Relaxed structures from a DFT study of Fe on Ni's site in Ni (Fm-3m)

They can include metastable forms and reference structures, such as a clean host or a free molecule. Learned potentials proposed many of the starting structures, and made any amorphous part.

A periodic cell (FeNi107, net moment 72.9 μB), relaxed in RPBE:
108
Lattice="0 -10.6589 0 -10.6589 0 0 0 0 -10.6589" pbc="T T T"
Ni -7.105 -8.882 -8.882
Ni -3.554 -8.882 -8.882
Fe 0 -8.882 -8.882
Ni -8.883 -7.106 -8.882
Ni -5.329 -7.105 -8.882
Ni -1.776 -7.106 -8.882
Ni -7.097 -5.32 -8.882
Ni -3.562 -5.32 -8.882
Ni 0 -5.328 -8.882
Ni -8.882 -3.553 -8.882
Ni -5.329 -3.553 -8.882
Ni -1.777 -3.553 -8.882
Ni -7.097 -1.786 -8.882
Ni -3.562 -1.786 -8.882
Ni 0 -1.778 -8.882
Ni -8.883 0 -8.882
Ni -5.329 -0.001 -8.882
Ni -1.776 0 -8.882
Ni -8.883 -8.882 -7.106
Ni -5.329 -8.882 -7.105
Ni -1.776 -8.882 -7.106
Ni -7.107 -7.107 -7.107
Ni -3.552 -7.107 -7.107
Ni 0 -7.106 -7.106
Ni -8.883 -5.33 -7.107
Ni -5.329 -5.33 -7.104
Ni -1.776 -5.33 -7.107
Ni -7.106 -3.553 -7.104
Ni -3.553 -3.553 -7.104
Ni 0 -3.553 -7.105
Ni -8.883 -1.776 -7.107
Ni -5.329 -1.776 -7.104
Ni -1.776 -1.776 -7.107
Ni -7.107 0.001 -7.107
Ni -3.552 0.001 -7.107
Ni 0 0 -7.106
Ni -7.097 -8.882 -5.32
Ni -3.562 -8.882 -5.32
Ni 0 -8.882 -5.328
Ni -8.883 -7.107 -5.33
Ni -5.329 -7.104 -5.33
Ni -1.776 -7.107 -5.33
Ni -7.107 -5.33 -5.33
Ni -3.552 -5.33 -5.33
Ni 0 -5.32 -5.32
Ni -8.88 -3.553 -5.33
Ni -5.329 -3.553 -5.329
Ni -1.779 -3.553 -5.33
Ni -7.107 -1.776 -5.33
Ni -3.552 -1.776 -5.33
Ni 0 -1.786 -5.32
Ni -8.883 0.001 -5.33
Ni -5.329 -0.002 -5.33
Ni -1.776 0.001 -5.33
Ni -8.882 -8.882 -3.553
Ni -5.329 -8.882 -3.553
Ni -1.777 -8.882 -3.553
Ni -7.106 -7.104 -3.553
Ni -3.553 -7.104 -3.553
Ni 0 -7.105 -3.553
Ni -8.88 -5.33 -3.553
Ni -5.329 -5.329 -3.553
Ni -1.779 -5.33 -3.553
Ni -7.105 -3.553 -3.553
Ni -3.553 -3.553 -3.553
Ni 0 -3.553 -3.553
Ni -8.88 -1.776 -3.553
Ni -5.329 -1.777 -3.553
Ni -1.779 -1.776 -3.553
Ni -7.106 -0.002 -3.553
Ni -3.553 -0.002 -3.553
Ni 0 -0.001 -3.553
Ni -7.097 -8.882 -1.786
Ni -3.562 -8.882 -1.786
Ni 0 -8.882 -1.778
Ni -8.883 -7.107 -1.776
Ni -5.329 -7.104 -1.776
Ni -1.776 -7.107 -1.776
Ni -7.107 -5.33 -1.776
Ni -3.552 -5.33 -1.776
Ni 0 -5.32 -1.786
Ni -8.88 -3.553 -1.776
Ni -5.329 -3.553 -1.777
Ni -1.779 -3.553 -1.776
Ni -7.107 -1.776 -1.776
Ni -3.552 -1.776 -1.776
Ni 0 -1.786 -1.786
Ni -8.883 0.001 -1.776
Ni -5.329 -0.002 -1.776
Ni -1.776 0.001 -1.776
Ni -8.883 -8.882 0
Ni -5.329 -8.882 -0.001
Ni -1.776 -8.882 0
Ni -7.107 -7.107 0.001
Ni -3.552 -7.107 0.001
Ni 0 -7.106 0
Ni -8.883 -5.33 0.001
Ni -5.329 -5.33 -0.002
Ni -1.776 -5.33 0.001
Ni -7.106 -3.553 -0.002
Ni -3.553 -3.553 -0.002
Ni 0 -3.553 -0.001
Ni -8.883 -1.776 0.001
Ni -5.329 -1.776 -0.002
Ni -1.776 -1.776 0.001
Ni -7.107 0.001 0.001
Ni -3.552 0.001 0.001
Ni 0 0 0

A periodic cell (FeNi107, net moment 69.4 μB), relaxed in PBEsol:
108
Lattice="0 -10.388 0 -10.388 0 0 0 0 -10.388" pbc="T T T"
Ni -6.924 -8.657 -8.657
Ni -3.464 -8.657 -8.657
Fe 0 -8.657 -8.657
Ni -8.657 -6.926 -8.657
Ni -5.194 -6.925 -8.657
Ni -1.731 -6.926 -8.657
Ni -6.918 -5.187 -8.657
Ni -3.47 -5.187 -8.657
Ni 0 -5.192 -8.657
Ni -8.656 -3.463 -8.657
Ni -5.194 -3.463 -8.657
Ni -1.732 -3.463 -8.657
Ni -6.918 -1.739 -8.657
Ni -3.47 -1.739 -8.657
Ni 0 -1.733 -8.657
Ni -8.657 0.001 -8.657
Ni -5.194 -0.001 -8.657
Ni -1.731 0.001 -8.657
Ni -8.657 -8.657 -6.926
Ni -5.194 -8.657 -6.925
Ni -1.731 -8.657 -6.926
Ni -6.926 -6.926 -6.926
Ni -3.462 -6.926 -6.926
Ni 0 -6.926 -6.926
Ni -8.657 -5.195 -6.926
Ni -5.194 -5.194 -6.923
Ni -1.731 -5.195 -6.926
Ni -6.926 -3.463 -6.923
Ni -3.462 -3.463 -6.923
Ni 0 -3.463 -6.925
Ni -8.657 -1.731 -6.926
Ni -5.194 -1.731 -6.923
Ni -1.731 -1.731 -6.926
Ni -6.926 0.001 -6.926
Ni -3.462 0.001 -6.926
Ni 0 0.001 -6.926
Ni -6.918 -8.657 -5.187
Ni -3.47 -8.657 -5.187
Ni 0 -8.657 -5.192
Ni -8.657 -6.926 -5.195
Ni -5.194 -6.923 -5.194
Ni -1.731 -6.926 -5.195
Ni -6.926 -5.195 -5.195
Ni -3.462 -5.195 -5.195
Ni 0 -5.187 -5.187
Ni -8.655 -3.463 -5.194
Ni -5.194 -3.463 -5.194
Ni -1.733 -3.463 -5.194
Ni -6.926 -1.731 -5.195
Ni -3.462 -1.731 -5.195
Ni 0 -1.739 -5.187
Ni -8.657 0.001 -5.195
Ni -5.194 -0.002 -5.194
Ni -1.731 0.001 -5.195
Ni -8.656 -8.657 -3.463
Ni -5.194 -8.657 -3.463
Ni -1.732 -8.657 -3.463
Ni -6.926 -6.923 -3.463
Ni -3.462 -6.923 -3.463
Ni 0 -6.925 -3.463
Ni -8.655 -5.194 -3.463
Ni -5.194 -5.194 -3.463
Ni -1.733 -5.194 -3.463
Ni -6.925 -3.463 -3.463
Ni -3.463 -3.463 -3.463
Ni 0 -3.463 -3.463
Ni -8.655 -1.731 -3.463
Ni -5.194 -1.732 -3.463
Ni -1.733 -1.731 -3.463
Ni -6.926 -0.002 -3.463
Ni -3.462 -0.002 -3.463
Ni 0 -0.001 -3.463
Ni -6.918 -8.657 -1.739
Ni -3.47 -8.657 -1.739
Ni 0 -8.657 -1.733
Ni -8.657 -6.926 -1.731
Ni -5.194 -6.923 -1.731
Ni -1.731 -6.926 -1.731
Ni -6.926 -5.195 -1.731
Ni -3.462 -5.195 -1.731
Ni 0 -5.187 -1.739
Ni -8.655 -3.463 -1.731
Ni -5.194 -3.463 -1.732
Ni -1.733 -3.463 -1.731
Ni -6.926 -1.731 -1.731
Ni -3.462 -1.731 -1.731
Ni 0 -1.739 -1.739
Ni -8.657 0.001 -1.731
Ni -5.194 -0.002 -1.731
Ni -1.731 0.001 -1.731
Ni -8.657 -8.657 0.001
Ni -5.194 -8.657 -0.001
Ni -1.731 -8.657 0.001
Ni -6.926 -6.926 0.001
Ni -3.462 -6.926 0.001
Ni 0 -6.926 0.001
Ni -8.657 -5.195 0.001
Ni -5.194 -5.194 -0.002
Ni -1.731 -5.195 0.001
Ni -6.926 -3.463 -0.002
Ni -3.462 -3.463 -0.002
Ni 0 -3.463 -0.001
Ni -8.657 -1.731 0.001
Ni -5.194 -1.731 -0.002
Ni -1.731 -1.731 0.001
Ni -6.926 0.001 0.001
Ni -3.462 0.001 0.001
Ni 0 0.001 0.001

A periodic cell (FeNi107, net moment 73 μB), relaxed in RPBE:
108
Lattice="0 -10.6589 0 -10.6589 0 0 0 0 -10.6589" pbc="T T T"
Ni -7.105 -8.882 -8.882
Ni -3.554 -8.882 -8.882
Fe 0 -8.882 -8.882
Ni -8.883 -7.106 -8.882
Ni -5.329 -7.105 -8.882
Ni -1.776 -7.106 -8.882
Ni -7.097 -5.32 -8.882
Ni -3.562 -5.32 -8.882
Ni 0 -5.328 -8.882
Ni -8.882 -3.553 -8.882
Ni -5.329 -3.553 -8.882
Ni -1.777 -3.553 -8.882
Ni -7.097 -1.786 -8.882
Ni -3.562 -1.786 -8.882
Ni 0 -1.778 -8.882
Ni -8.883 0 -8.882
Ni -5.329 -0.001 -8.882
Ni -1.776 0 -8.882
Ni -8.883 -8.882 -7.106
Ni -5.329 -8.882 -7.105
Ni -1.776 -8.882 -7.106
Ni -7.107 -7.107 -7.107
Ni -3.552 -7.107 -7.107
Ni 0 -7.106 -7.106
Ni -8.883 -5.33 -7.107
Ni -5.329 -5.33 -7.104
Ni -1.776 -5.33 -7.107
Ni -7.106 -3.553 -7.104
Ni -3.553 -3.553 -7.104
Ni 0 -3.553 -7.105
Ni -8.883 -1.776 -7.107
Ni -5.329 -1.776 -7.104
Ni -1.776 -1.776 -7.107
Ni -7.107 0.001 -7.107
Ni -3.552 0.001 -7.107
Ni 0 0 -7.106
Ni -7.097 -8.882 -5.32
Ni -3.562 -8.882 -5.32
Ni 0 -8.882 -5.328
Ni -8.883 -7.107 -5.33
Ni -5.329 -7.104 -5.33
Ni -1.776 -7.107 -5.33
Ni -7.107 -5.33 -5.33
Ni -3.552 -5.33 -5.33
Ni 0 -5.32 -5.32
Ni -8.88 -3.553 -5.33
Ni -5.329 -3.553 -5.329
Ni -1.779 -3.553 -5.33
Ni -7.107 -1.776 -5.33
Ni -3.552 -1.776 -5.33
Ni 0 -1.786 -5.32
Ni -8.883 0.001 -5.33
Ni -5.329 -0.002 -5.33
Ni -1.776 0.001 -5.33
Ni -8.882 -8.882 -3.553
Ni -5.329 -8.882 -3.553
Ni -1.777 -8.882 -3.553
Ni -7.106 -7.104 -3.553
Ni -3.553 -7.104 -3.553
Ni 0 -7.105 -3.553
Ni -8.88 -5.33 -3.553
Ni -5.329 -5.329 -3.553
Ni -1.779 -5.33 -3.553
Ni -7.105 -3.553 -3.553
Ni -3.553 -3.553 -3.553
Ni 0 -3.553 -3.553
Ni -8.88 -1.776 -3.553
Ni -5.329 -1.777 -3.553
Ni -1.779 -1.776 -3.553
Ni -7.106 -0.002 -3.553
Ni -3.553 -0.002 -3.553
Ni 0 -0.001 -3.553
Ni -7.097 -8.882 -1.786
Ni -3.562 -8.882 -1.786
Ni 0 -8.882 -1.778
Ni -8.883 -7.107 -1.776
Ni -5.329 -7.104 -1.776
Ni -1.776 -7.107 -1.776
Ni -7.107 -5.33 -1.776
Ni -3.552 -5.33 -1.776
Ni 0 -5.32 -1.786
Ni -8.88 -3.553 -1.776
Ni -5.329 -3.553 -1.777
Ni -1.779 -3.553 -1.776
Ni -7.107 -1.776 -1.776
Ni -3.552 -1.776 -1.776
Ni 0 -1.786 -1.786
Ni -8.883 0.001 -1.776
Ni -5.329 -0.002 -1.776
Ni -1.776 0.001 -1.776
Ni -8.883 -8.882 0
Ni -5.329 -8.882 -0.001
Ni -1.776 -8.882 0
Ni -7.107 -7.107 0.001
Ni -3.552 -7.107 0.001
Ni 0 -7.106 0
Ni -8.883 -5.33 0.001
Ni -5.329 -5.33 -0.002
Ni -1.776 -5.33 0.001
Ni -7.106 -3.553 -0.002
Ni -3.553 -3.553 -0.002
Ni 0 -3.553 -0.001
Ni -8.883 -1.776 0.001
Ni -5.329 -1.776 -0.002
Ni -1.776 -1.776 0.001
Ni -7.107 0.001 0.001
Ni -3.552 0.001 0.001
Ni 0 0 0
